Relaxed structures: In0.875Al0.125As/In0.375Al0.625As on In0.875Al0.125P(110)

Each layer is strained to the substrate's lattice, and an alloy is one quasirandom cell.

Bulk In0.875Al0.125As, strained in its (110) plane (2 Al, 16 As and 14 In atoms), relaxed in r2SCAN+rVV10:
32
Lattice="8.2477 0 0 0 11.664 0 0 0 8.7562" pbc="T T T"
As 6.182 10.081 0.99
In 4.15 0.016 1.078
In 8.22 0.005 1.077
As 2.072 4.338 1.089
As 6.175 4.312 1.094
In 4.138 5.89 1.073
In 8.232 5.889 1.072
As 2.063 10.176 1.097
As 8.239 1.395 3.282
In 2.09 2.913 3.301
In 6.161 2.916 3.3
As 4.126 7.26 3.282
As 8.246 7.288 3.287
In 2.077 8.813 3.307
In 6.17 8.822 3.304
As 4.138 1.3 3.391
In 8.222 0.003 5.49
As 6.188 4.344 5.472
As 2.061 4.371 5.478
In 4.139 5.898 5.493
In 8.233 5.905 5.491
As 2.157 10.265 5.474
Al 4.147 11.651 5.491
As 6.088 10.169 5.581
As 4.122 1.331 7.554
In 2.09 2.93 7.645
In 6.159 2.922 7.644
In 2.076 8.809 7.642
Al 6.17 8.794 7.646
As 0.003 1.428 7.663
As 4.221 7.35 7.662
As 8.152 7.377 7.652

Bulk In0.375Al0.625As, strained in its (110) plane (In0.375Al0.625As), relaxed in r2SCAN+rVV10:
{"group": "Pm", "cell": {"a": 8.248, "b": 8.211, "c": 11.664, "beta": 90.0}, "sites": [["Al", "1a", 0.5037, 0, 0.9955], ["Al", "1a", 0.5041, 0, 0.5042], ["Al", "1a", 0.9965, 0, 0.996], ["Al", "1b", 0.5037, 0.5, 0.9951], ["Al", "2c", 0.2542, 0.2462, 0.7546], ["Al", "2c", 0.7459, 0.2462, 0.2453], ["Al", "2c", 0.7466, 0.2462, 0.7539], ["As", "1a", 0.2503, 0, 0.8792], ["As", "1a", 0.2624, 0, 0.3851], ["As", "1a", 0.736, 0, 0.3696], ["As", "1a", 0.7501, 0, 0.8752], ["As", "1b", 0.2495, 0.5, 0.3753], ["As", "1b", 0.2632, 0.5, 0.8699], ["As", "1b", 0.7366, 0.5, 0.8657], ["As", "1b", 0.7494, 0.5, 0.3599], ["As", "2c", 0.5018, 0.2368, 0.633], ["As", "2c", 0.5123, 0.2499, 0.1133], ["As", "2c", 0.9882, 0.2367, 0.1229], ["As", "2c", 0.9991, 0.25, 0.6426], ["In", "1a", 0.9945, 0, 0.5042], ["In", "1b", 0.505, 0.5, 0.5044], ["In", "1b", 0.9942, 0.5, 0.5043], ["In", "1b", 0.9965, 0.5, 0.9954], ["In", "2c", 0.2542, 0.2455, 0.2448]]}

A superlattice of the two layers (24 Al, 64 As and 40 In atoms), relaxed in r2SCAN:
128
Lattice="8.2477 0 0 0 11.664 0 0 0 33.9351" pbc="T T T"
As 6.18 4.245 0.952
In 4.145 5.864 1.026
As 2.071 10.122 0.96
As 6.178 10.085 1.043
In 8.231 11.661 1.026
In 4.14 0.007 1.098
In 8.229 5.859 1.106
As 2.071 4.319 1.167
In 6.166 2.895 3.218
As 4.133 7.227 3.247
In 2.082 8.794 3.224
As 8.244 1.359 3.254
As 8.243 7.268 3.307
In 6.169 8.799 3.328
As 4.139 1.279 3.408
In 2.089 2.882 3.351
As 6.189 4.307 5.419
As 2.157 10.226 5.423
As 2.06 4.355 5.504
In 4.144 5.873 5.468
In 8.229 5.882 5.502
Al 4.143 11.622 5.496
In 8.222 11.636 5.467
As 6.085 10.147 5.594
As 4.119 1.299 7.56
As 0.002 1.397 7.642
In 6.157 2.894 7.612
As 4.222 7.323 7.642
In 2.077 8.786 7.614
In 2.09 2.901 7.652
As 8.148 7.356 7.656
Al 6.167 8.77 7.65
As 6.179 10.054 9.747
As 2.072 4.318 9.837
As 6.17 4.278 9.835
In 4.139 5.867 9.812
In 8.227 5.859 9.821
As 2.062 10.143 9.841
In 8.218 11.642 9.817
In 4.147 11.653 9.846
As 8.236 1.372 12.02
In 2.089 2.886 12.036
As 4.127 7.227 12.03
As 8.242 7.251 12.039
In 6.16 2.898 12.062
In 2.076 8.781 12.062
In 6.17 8.791 12.055
As 4.137 1.28 12.16
As 2.062 4.329 14.212
In 4.139 5.861 14.24
In 8.23 5.87 14.244
As 2.157 10.24 14.236
In 8.222 11.646 14.229
As 6.183 4.292 14.271
As 6.082 10.163 14.311
Al 4.14 11.634 14.264
As 4.123 1.214 16.404
As 0.005 1.386 16.416
In 2.112 2.869 16.361
As 4.228 7.336 16.392
As 8.143 7.413 16.354
In 2.093 8.823 16.441
Al 6.15 8.81 16.379
In 6.141 2.864 16.458
As 2.067 4.401 18.457
In 8.207 5.914 18.5
As 6.077 10.098 18.493
Al 4.158 11.615 18.527
In 4.163 5.913 18.584
In 8.21 11.618 18.588
As 6.182 4.277 18.674
As 2.166 10.214 18.674
As 4.235 1.35 20.575
In 2.101 2.886 20.575
As 0 7.519 20.571
Al 6.161 8.818 20.604
As 8.149 1.47 20.726
Al 6.153 2.888 20.689
As 4.135 7.421 20.731
Al 2.094 8.824 20.689
As 2.167 4.509 22.616
In 8.204 5.902 22.631
As 6.189 10.231 22.634
Al 4.156 11.638 22.636
As 6.067 4.345 22.69
Al 4.155 5.908 22.664
As 2.063 10.289 22.687
Al 8.219 11.647 22.663
As 8.149 1.462 24.605
As 4.136 7.409 24.606
As 4.227 1.349 24.689
In 2.098 2.885 24.653
Al 6.153 2.887 24.691
As 8.242 7.515 24.693
Al 2.095 8.826 24.69
Al 6.16 8.817 24.663
Al 4.155 11.632 26.741
As 6.181 4.227 26.763
As 2.058 4.395 26.761
In 4.161 5.908 26.767
In 8.202 5.908 26.759
As 6.076 10.122 26.751
As 2.171 10.176 26.761
In 8.22 11.636 26.763
As 4.228 1.338 28.797
Al 6.152 2.881 28.832
As 8.242 7.53 28.812
Al 2.096 8.833 28.837
Al 6.159 8.825 28.843
As 8.149 1.454 28.929
In 2.1 2.877 28.865
As 4.137 7.417 28.922
As 6.072 4.358 30.822
As 2.162 4.53 30.879
Al 4.157 5.917 30.866
In 8.201 5.91 30.863
As 6.189 10.217 30.885
As 2.062 10.277 30.856
Al 4.157 11.629 30.85
Al 8.217 11.638 30.872
As 4.224 1.434 32.822
As 8.148 1.476 32.8
Al 6.166 2.913 32.827
As 4.133 7.4 32.825
Al 2.079 8.791 32.848
In 2.079 2.913 32.915
Al 6.175 8.784 32.905
As 0 7.467 32.961
